Relaxed structures from a DFT study of S on C's site in SiC (P63mc); 4H polytype, hexagonal (h) C site

They can include metastable forms, forms that only their symmetry keeps from distorting, and reference structures, such as a clean host or a free molecule. Many lattices were held, and may come from another functional.

A supercell with the defect (35 C, 1 S and 36 Si atoms, charge +2), relaxed in r2SCAN:
72
Lattice="9.228 0 0 4.614 7.9917 0 0 0 10.0714" pbc="T T T"
Si 4.615 2.66 0.004
Si 6.156 5.329 0.004
Si 12.302 5.329 0.004
C 3.077 0 1.892
C 6.153 0 1.892
C 1.557 2.674 1.853
C 4.615 2.666 1.888
C 7.673 2.674 1.853
C 3.079 5.326 1.888
C 6.151 5.326 1.888
C 9.229 5.327 1.892
C 4.615 7.97 1.853
Si 9.229 1.776 2.213
Si 3.085 1.773 2.501
Si 6.144 1.773 2.501
Si 4.615 4.439 2.513
Si 7.689 4.448 2.501
Si 10.769 4.448 2.501
Si 6.159 7.097 2.501
Si 9.229 7.103 2.517
Si 12.298 7.097 2.501
C 3.095 1.771 4.405
C 6.134 1.771 4.406
S 9.229 1.775 4.401
C 4.615 4.439 4.412
C 7.686 4.458 4.406
C 10.772 4.458 4.406
C 6.166 7.09 4.406
C 9.229 7.103 4.41
C 12.292 7.09 4.405
Si 4.615 2.668 5.042
Si 3.081 5.325 5.042
Si 6.149 5.325 5.042
Si 9.229 5.34 5.049
Si 7.701 7.985 5.049
Si 10.756 7.985 5.049
Si 1.764 2.794 5.135
Si 7.465 2.794 5.135
Si 4.615 7.731 5.135
C 4.615 2.663 6.925
C 3.076 5.328 6.925
C 6.153 5.328 6.925
C 9.229 5.331 6.923
C 7.694 7.989 6.923
C 10.763 7.989 6.923
C 1.551 2.67 6.951
C 7.679 2.67 6.951
C 4.615 7.977 6.951
Si 1.556 0.878 7.56
Si 4.615 0.886 7.563
Si 7.674 0.878 7.56
Si 3.099 3.564 7.582
Si 6.131 3.564 7.582
Si 9.229 3.571 7.56
Si 4.615 6.19 7.582
Si 7.692 6.216 7.563
Si 10.766 6.216 7.563
C 1.541 0.886 9.44
C 7.689 0.886 9.44
C 9.229 3.554 9.44
C 4.615 0.888 9.451
C 3.089 3.558 9.452
C 6.141 3.558 9.452
C 4.615 6.202 9.452
C 7.69 6.215 9.451
C 10.767 6.215 9.451
Si 1.554 2.672 10.029
Si 7.676 2.672 10.029
Si 4.615 7.974 10.029
Si 9.229 5.331 10.07
Si 7.694 7.989 10.07
Si 10.764 7.989 10.07

A supercell with the defect (127 C, 1 S and 128 Si atoms, charge +2), relaxed in r2SCAN:
256
Lattice="12.304 0 0 6.152 10.6556 0 0 0 20.1428" pbc="T T T"
C 3.076 0 1.889
C 6.152 0 1.886
C 9.229 0 1.89
C 1.556 2.674 1.851
C 4.615 2.666 1.882
C 7.688 2.667 1.882
C 10.747 2.675 1.851
C 3.079 5.327 1.882
C 6.152 5.327 1.883
C 9.224 5.328 1.881
C 12.304 5.328 1.889
C 4.615 7.988 1.882
C 7.688 7.988 1.881
C 10.766 7.992 1.886
C 13.842 7.992 1.886
C 6.152 10.633 1.851
Si 12.304 1.776 2.209
Si 3.09 1.775 2.499
Si 6.153 1.775 2.508
Si 9.215 1.776 2.499
Si 4.618 4.442 2.511
Si 7.687 4.442 2.511
Si 10.761 4.454 2.498
Si 13.848 4.453 2.499
Si 6.153 7.1 2.511
Si 9.23 7.105 2.507
Si 12.305 7.11 2.514
Si 15.379 7.105 2.508
Si 7.699 9.756 2.498
Si 10.771 9.766 2.514
Si 13.839 9.766 2.514
Si 16.911 9.757 2.499
C 3.107 1.776 4.408
C 6.154 1.772 4.407
C 9.201 1.778 4.408
S 12.303 1.775 4.405
C 4.618 4.443 4.411
C 7.689 4.443 4.411
C 10.754 4.469 4.407
C 13.857 4.468 4.408
C 6.154 7.102 4.411
C 9.235 7.108 4.406
C 12.306 7.107 4.411
C 15.377 7.108 4.407
C 7.709 9.744 4.407
C 16.905 9.744 4.408
C 10.769 9.769 4.411
C 13.844 9.77 4.411
Si 4.649 2.671 5.043
Si 7.656 2.672 5.043
Si 6.152 5.328 5.042
Si 12.305 5.346 5.05
Si 3.1 5.355 5.043
Si 9.205 5.356 5.044
Si 4.603 7.959 5.043
Si 7.702 7.958 5.044
Si 10.77 7.995 5.041
Si 13.84 7.995 5.041
Si 9.243 10.648 5.05
Si 15.368 10.649 5.05
Si 12.306 10.653 5.041
Si 1.774 2.801 5.138
Si 10.53 2.804 5.138
Si 6.155 10.381 5.138
C 6.152 0 6.924
C 4.617 2.665 6.927
C 7.687 2.665 6.928
C 3.078 5.33 6.927
C 6.152 5.328 6.928
C 9.225 5.33 6.928
C 12.304 5.331 6.926
C 4.613 7.988 6.928
C 7.691 7.988 6.928
C 10.766 7.992 6.924
C 13.842 7.992 6.924
C 9.231 10.654 6.926
C 15.378 10.654 6.926
C 1.551 2.672 6.955
C 10.752 2.673 6.954
C 6.153 10.639 6.954
Si 1.554 0.877 7.574
Si 4.619 0.887 7.566
Si 7.684 0.887 7.566
Si 10.749 0.878 7.574
Si 3.102 3.566 7.594
Si 6.151 3.554 7.57
Si 9.2 3.567 7.595
Si 12.303 3.571 7.574
Si 4.616 6.213 7.57
Si 7.686 6.213 7.57
Si 10.763 6.221 7.566
Si 13.844 6.221 7.566
Si 6.151 8.848 7.595
Si 9.231 8.874 7.566
Si 12.303 8.879 7.563
Si 15.376 8.874 7.566
C 12.302 8.878 9.449
C 1.536 0.886 9.451
C 4.612 0.887 9.451
C 7.688 0.887 9.451
C 10.764 0.886 9.451
C 3.078 3.553 9.465
C 6.15 3.55 9.455
C 9.221 3.553 9.465
C 12.302 3.55 9.452
C 4.612 6.214 9.455
C 7.687 6.214 9.455
C 10.763 6.214 9.451
C 13.84 6.214 9.451
C 6.15 8.873 9.465
C 9.225 8.877 9.451
C 15.378 8.878 9.451
Si 1.538 2.663 10.084
Si 4.617 2.661 10.087
Si 7.684 2.661 10.087
Si 10.764 2.663 10.084
Si 6.151 5.327 10.084
Si 9.226 5.332 10.087
Si 12.303 5.331 10.082
Si 15.379 5.332 10.087
Si 7.693 7.988 10.087
Si 10.766 7.992 10.08
Si 13.84 7.992 10.08
Si 16.913 7.988 10.087
Si 6.151 10.654 10.084
Si 9.23 10.653 10.081
Si 12.303 10.653 10.08
Si 15.376 10.653 10.081
C 0 0 11.962
C 3.076 0 11.961
C 6.152 0 11.961
C 9.228 0 11.961
C 1.538 2.664 11.962
C 4.615 2.663 11.965
C 7.689 2.663 11.965
C 10.766 2.664 11.962
C 3.076 5.329 11.965
C 6.152 5.328 11.964
C 9.228 5.329 11.965
C 12.304 5.328 11.961
C 4.613 7.991 11.965
C 7.691 7.991 11.965
C 10.766 7.992 11.961
C 13.842 7.992 11.961
Si 3.077 1.776 12.594
Si 6.153 1.775 12.595
Si 9.228 1.776 12.594
Si 12.305 1.776 12.594
Si 4.615 4.441 12.595
Si 7.69 4.441 12.595
Si 10.767 4.441 12.594
Si 13.842 4.441 12.594
Si 6.153 7.104 12.595
Si 9.23 7.105 12.596
Si 12.305 7.105 12.593
Si 15.379 7.105 12.595
Si 7.691 9.768 12.594
Si 10.768 9.768 12.593
Si 13.842 9.768 12.593
Si 16.918 9.768 12.594
C 3.078 1.777 14.483
C 6.154 1.776 14.484
C 9.23 1.777 14.483
C 12.306 1.778 14.483
C 4.616 4.441 14.485
C 7.692 4.442 14.485
C 10.768 4.442 14.483
C 13.844 4.442 14.483
C 6.154 7.105 14.485
C 9.231 7.106 14.484
C 12.306 7.106 14.484
C 15.381 7.106 14.484
C 7.692 9.769 14.483
C 10.769 9.769 14.483
C 13.843 9.769 14.483
C 16.92 9.769 14.483
Si 0.001 0 15.101
Si 3.078 0 15.103
Si 6.153 0 15.105
Si 9.228 0 15.103
Si 1.54 2.665 15.101
Si 4.616 2.664 15.103
Si 7.69 2.664 15.103
Si 10.766 2.665 15.101
Si 3.077 5.33 15.103
Si 6.153 5.329 15.105
Si 9.229 5.33 15.103
Si 12.305 5.33 15.103
Si 4.614 7.992 15.103
Si 7.692 7.992 15.103
Si 10.768 7.993 15.105
Si 13.843 7.993 15.105
C 3.078 -0.001 16.991
C 6.152 0 16.995
C 9.226 -0.001 16.991
C 1.54 2.665 16.99
C 4.616 2.663 16.991
C 7.689 2.663 16.991
C 10.765 2.665 16.99
C 6.152 5.328 16.993
C 9.228 5.33 16.991
C 12.304 5.33 16.991
C 15.38 5.33 16.991
C 4.612 7.991 16.991
C 7.692 7.991 16.991
C 10.767 7.992 16.994
C 13.842 7.992 16.995
C 6.152 10.654 16.99
Si 1.54 0.886 17.607
Si 4.614 0.887 17.618
Si 7.689 0.887 17.618
Si 10.763 0.886 17.607
Si 3.08 3.554 17.608
Si 6.151 3.552 17.616
Si 9.222 3.554 17.607
Si 12.303 3.555 17.607
Si 4.614 6.215 17.616
Si 7.689 6.215 17.616
Si 10.765 6.216 17.618
Si 13.841 6.216 17.618
Si 6.151 8.873 17.607
Si 9.228 8.878 17.618
Si 12.303 8.879 17.62
Si 15.379 8.879 17.618
C 1.538 0.885 19.507
C 4.612 0.886 19.517
C 7.688 0.886 19.517
C 10.762 0.885 19.507
C 3.084 3.556 19.504
C 6.15 3.551 19.514
C 9.215 3.556 19.504
C 12.302 3.553 19.507
C 4.613 6.213 19.514
C 7.687 6.213 19.514
C 10.764 6.214 19.517
C 13.84 6.214 19.517
C 6.15 8.865 19.504
C 9.226 8.878 19.517
C 12.302 8.878 19.518
C 15.378 8.878 19.517
Si 1.554 2.673 20.086
Si 4.617 2.663 20.129
Si 7.684 2.664 20.129
Si 10.748 2.673 20.086
Si 3.077 5.33 20.129
Si 6.151 5.327 20.132
Si 9.224 5.331 20.128
Si 12.303 5.331 20.129
Si 4.611 7.987 20.129
Si 7.691 7.987 20.128
Si 10.766 7.992 20.134
Si 13.84 7.992 20.134
Si 6.151 10.635 20.086
Si 9.23 10.653 20.129
Si 12.303 10.653 20.134
Si 15.376 10.653 20.13

A supercell with the defect (35 C, 1 S and 36 Si atoms, charge +2), relaxed in HSE06 with r2SCAN's correction to the forces for the k-mesh:
72
Lattice="9.2062 0 0 4.6031 7.9728 0 0 0 10.0483" pbc="T T T"
Si 4.6 2.652 0.003
Si 6.137 5.315 0.004
Si 12.268 5.315 0.004
C 1.553 2.668 1.849
C 7.653 2.668 1.849
C 4.603 7.95 1.849
C 3.068 -0.001 1.887
C 6.137 -0.001 1.887
C 4.603 2.659 1.884
C 3.07 5.313 1.884
C 6.135 5.313 1.884
C 9.206 5.314 1.887
Si 9.209 1.773 2.206
Si 3.08 1.771 2.495
Si 6.131 1.77 2.495
Si 4.605 4.431 2.507
Si 7.672 4.439 2.495
Si 10.745 4.44 2.495
Si 6.146 7.083 2.495
Si 9.208 7.088 2.511
Si 12.271 7.083 2.495
C 3.093 1.772 4.394
C 6.125 1.772 4.395
S 9.212 1.778 4.391
C 4.609 4.435 4.401
C 7.673 4.453 4.395
C 10.751 4.454 4.395
C 6.157 7.08 4.395
C 9.212 7.093 4.399
C 12.267 7.08 4.394
Si 4.606 2.665 5.029
Si 3.075 5.316 5.029
Si 6.137 5.316 5.029
Si 9.209 5.331 5.037
Si 7.685 7.97 5.037
Si 10.732 7.97 5.037
Si 1.763 2.791 5.124
Si 7.449 2.791 5.124
Si 4.606 7.715 5.124
C 1.547 2.664 6.937
C 4.604 2.657 6.908
C 7.661 2.664 6.937
C 3.069 5.315 6.908
C 6.139 5.315 6.908
C 9.207 5.319 6.907
C 4.604 7.959 6.937
C 7.676 7.971 6.907
C 10.738 7.971 6.907
Si 1.549 0.874 7.543
Si 4.601 0.882 7.546
Si 7.653 0.874 7.543
Si 9.204 3.561 7.543
Si 7.671 6.199 7.546
Si 10.737 6.199 7.546
Si 3.089 3.554 7.565
Si 6.113 3.554 7.565
Si 4.601 6.173 7.565
C 1.53 0.879 9.419
C 4.597 0.881 9.429
C 7.663 0.879 9.419
C 3.074 3.545 9.43
C 6.119 3.545 9.43
C 9.2 3.54 9.419
C 4.597 6.182 9.43
C 7.665 6.195 9.429
C 10.735 6.195 9.429
Si 1.546 2.664 10.006
Si 7.653 2.664 10.006
Si 9.203 5.317 10.046
Si 4.6 7.953 10.006
Si 7.672 7.969 10.046
Si 10.734 7.969 10.046

A supercell with the defect (35 C, 1 S and 36 Si atoms, charge +2), relaxed in PBEsol with r2SCAN's correction to the forces for the k-mesh:
72
Lattice="9.2371 0 0 4.6185 7.9995 0 0 0 10.0796" pbc="T T T"
Si 4.615 2.66 0.004
Si 6.157 5.333 0.004
Si 12.309 5.332 0.004
C 1.56 2.678 1.855
C 4.618 2.668 1.89
C 7.677 2.678 1.855
C 3.081 5.331 1.89
C 6.156 5.331 1.89
C 9.237 5.332 1.893
C 4.618 7.975 1.855
C 7.697 7.999 1.893
C 10.777 7.999 1.893
Si 9.239 1.779 2.21
Si 3.09 1.776 2.503
Si 6.152 1.776 2.503
Si 4.621 4.446 2.514
Si 7.698 4.455 2.503
Si 10.781 4.455 2.503
Si 6.167 7.106 2.503
Si 9.239 7.112 2.518
Si 12.312 7.106 2.503
C 3.104 1.777 4.407
C 6.145 1.777 4.407
S 9.243 1.784 4.403
C 4.625 4.45 4.414
C 7.7 4.47 4.407
C 10.786 4.471 4.407
C 6.18 7.104 4.407
C 9.243 7.117 4.413
C 12.307 7.104 4.407
Si 4.622 2.675 5.045
Si 3.086 5.335 5.045
Si 6.157 5.335 5.045
Si 1.771 2.802 5.141
Si 7.472 2.802 5.141
Si 9.24 5.349 5.053
Si 4.622 7.739 5.142
Si 7.711 7.997 5.053
Si 10.769 7.997 5.053
C 4.619 2.665 6.929
C 3.079 5.333 6.929
C 6.16 5.333 6.929
C 9.238 5.337 6.929
C 7.702 7.997 6.929
C 10.774 7.997 6.929
C 1.551 2.672 6.961
C 7.687 2.673 6.961
C 4.619 7.986 6.961
Si 1.555 0.876 7.567
Si 4.616 0.885 7.569
Si 7.678 0.876 7.567
Si 3.099 3.566 7.588
Si 6.133 3.566 7.588
Si 9.235 3.573 7.567
Si 4.616 6.193 7.588
Si 7.697 6.22 7.569
Si 10.773 6.22 7.569
C 1.535 0.882 9.45
C 7.689 0.882 9.45
C 9.23 3.552 9.45
C 4.612 0.884 9.459
C 3.085 3.557 9.46
C 6.139 3.557 9.46
C 4.612 6.202 9.46
C 7.69 6.216 9.459
C 10.77 6.216 9.459
Si 1.55 2.673 10.037
Si 7.679 2.673 10.037
Si 4.615 7.98 10.037
Si 9.233 5.334 10.078
Si 7.697 7.995 10.078
Si 10.769 7.995 10.078
